Relaxed structures: Fm-3m Ag(111) on Pm-3m TlCl(110)

11 cells of Ag(111) on 4 of TlCl(110), with [2-31] along [001]; the film is strained by +4.6% and −1.9% in the plane and −0.8% along its normal. The learned potential PET-MAD placed the film on the substrate, for up to three pairs of terminations. DFT then relaxed up to 6 Å on each side of the interface, with the rest of the substrate held and the rest of the film rigid, and the same atoms of each slab alone.

The interface (Ag55Cl28Tl28), relaxed in r2SCAN+rVV10:
111
Lattice="7.5924 0 0 0 10.7372 0 0 0 43.2" pbc="T T F"
Tl 3.785 5.367 7.525
Tl 7.582 5.367 7.525
Tl 3.785 10.735 7.525
Tl 7.582 10.735 7.525
Cl 1.888 2.689 7.593
Cl 5.684 2.689 7.593
Cl 1.888 8.058 7.593
Cl 5.684 8.058 7.593
Cl 1.896 0 10.153
Cl 5.692 0 10.153
Tl 0.003 2.684 10.208
Tl 3.8 2.684 10.208
Cl 1.896 5.369 10.153
Cl 5.692 5.369 10.153
Tl 0.003 8.053 10.208
Tl 3.8 8.053 10.208
Tl 0 0 12.959
Tl 3.796 0 12.959
Cl 1.898 2.684 12.959
Cl 5.694 2.684 12.959
Tl 0 5.369 12.959
Tl 3.796 5.369 12.959
Cl 1.898 8.053 12.959
Cl 5.694 8.053 12.959
Cl 1.898 0 15.643
Cl 5.694 0 15.643
Tl 0 2.684 15.643
Tl 3.796 2.684 15.643
Cl 1.898 5.369 15.643
Cl 5.694 5.369 15.643
Tl 0 8.053 15.643
Tl 3.796 8.053 15.643
Tl 0 0 18.328
Tl 3.796 0 18.328
Cl 1.898 2.684 18.328
Cl 5.694 2.684 18.328
Tl 0 5.369 18.328
Tl 3.796 5.369 18.328
Cl 1.898 8.053 18.328
Cl 5.694 8.053 18.328
Tl 0.012 2.677 21.002
Tl 3.791 2.701 21.005
Cl 1.9 5.376 21.007
Cl 5.698 5.373 20.988
Tl 3.795 8.036 21.025
Tl 0 8.057 21.018
Cl 1.901 10.726 21.009
Cl 5.694 10.732 20.981
Cl 5.715 2.689 23.649
Tl 7.586 5.368 23.635
Tl 3.812 10.735 23.621
Tl 7.579 0.006 23.658
Tl 3.813 5.359 23.692
Cl 1.909 2.66 23.773
Cl 5.679 8.047 23.773
Cl 1.893 8.069 23.781
Ag 5.884 2.627 26.347
Ag 1.075 1.639 26.375
Ag 3.108 3.627 26.402
Ag 5.197 5.544 26.435
Ag 2.45 6.515 26.396
Ag 7.266 7.497 26.408
Ag 4.521 8.494 26.378
Ag 1.741 9.475 26.372
Ag 3.828 0.657 26.477
Ag 0.347 4.615 26.472
Ag 6.581 10.462 26.459
Ag 0.726 0.012 28.708
Ag 5.531 1.01 28.727
Ag 2.763 1.989 28.713
Ag 0.014 2.929 28.694
Ag 4.859 3.895 28.703
Ag 2.088 4.895 28.727
Ag 6.899 5.887 28.74
Ag 4.145 6.866 28.707
Ag 1.385 7.828 28.695
Ag 6.229 8.8 28.716
Ag 3.471 9.745 28.714
Ag 2.416 0.328 31.026
Ag 7.248 1.304 31.026
Ag 4.487 2.28 31.026
Ag 1.726 3.256 31.026
Ag 6.558 4.232 31.026
Ag 3.797 5.208 31.026
Ag 1.036 6.185 31.026
Ag 5.867 7.161 31.026
Ag 3.107 8.137 31.026
Ag 0.346 9.113 31.026
Ag 5.177 10.089 31.026
Ag 4.104 0.636 33.336
Ag 1.343 1.613 33.336
Ag 6.175 2.589 33.336
Ag 3.414 3.565 33.336
Ag 0.653 4.541 33.336
Ag 5.484 5.517 33.336
Ag 2.724 6.493 33.336
Ag 7.555 7.469 33.336
Ag 4.794 8.445 33.336
Ag 2.033 9.421 33.336
Ag 6.865 10.398 33.336
Ag 5.781 0.941 35.662
Ag 3.02 1.917 35.662
Ag 0.26 2.893 35.662
Ag 5.091 3.869 35.662
Ag 2.33 4.845 35.662
Ag 7.162 5.821 35.662
Ag 4.401 6.797 35.662
Ag 1.64 7.774 35.662
Ag 6.471 8.75 35.662
Ag 3.711 9.726 35.662
Ag 0.95 10.702 35.662

The strained slab of Fm-3m Ag(111) alone (Ag55), relaxed in r2SCAN+rVV10:
55
Lattice="7.5924 0 0 0 10.7372 0 0 0 22.4" pbc="T T F"
Ag 3.845 0.681 6.56
Ag 1.085 1.655 6.56
Ag 5.919 2.631 6.561
Ag 3.157 3.607 6.56
Ag 0.394 4.584 6.56
Ag 5.224 5.561 6.561
Ag 2.464 6.537 6.559
Ag 7.296 7.512 6.561
Ag 4.537 8.488 6.56
Ag 1.776 9.464 6.56
Ag 6.605 10.441 6.561
Ag 0.696 0.009 8.887
Ag 5.527 0.984 8.888
Ag 2.767 1.961 8.888
Ag 0.006 2.938 8.889
Ag 4.837 3.912 8.888
Ag 2.077 4.889 8.887
Ag 6.907 5.865 8.887
Ag 4.147 6.841 8.888
Ag 1.385 7.818 8.888
Ag 6.216 8.793 8.889
Ag 3.457 9.769 8.888
Ag 2.382 0.315 11.204
Ag 7.214 1.291 11.204
Ag 4.453 2.267 11.204
Ag 1.692 3.243 11.204
Ag 6.524 4.219 11.204
Ag 3.763 5.195 11.204
Ag 1.002 6.171 11.204
Ag 5.833 7.147 11.204
Ag 3.072 8.123 11.204
Ag 0.312 9.1 11.204
Ag 5.143 10.076 11.204
Ag 4.07 0.623 13.514
Ag 1.309 1.599 13.514
Ag 6.141 2.575 13.514
Ag 3.38 3.552 13.514
Ag 0.619 4.528 13.514
Ag 5.45 5.504 13.514
Ag 2.689 6.48 13.514
Ag 7.521 7.456 13.514
Ag 4.76 8.432 13.514
Ag 1.999 9.408 13.514
Ag 6.831 10.384 13.514
Ag 5.747 0.927 15.84
Ag 2.986 1.904 15.84
Ag 0.225 2.88 15.84
Ag 5.057 3.856 15.84
Ag 2.296 4.832 15.84
Ag 7.128 5.808 15.84
Ag 4.367 6.784 15.84
Ag 1.606 7.76 15.84
Ag 6.437 8.736 15.84
Ag 3.677 9.713 15.84
Ag 0.916 10.689 15.84
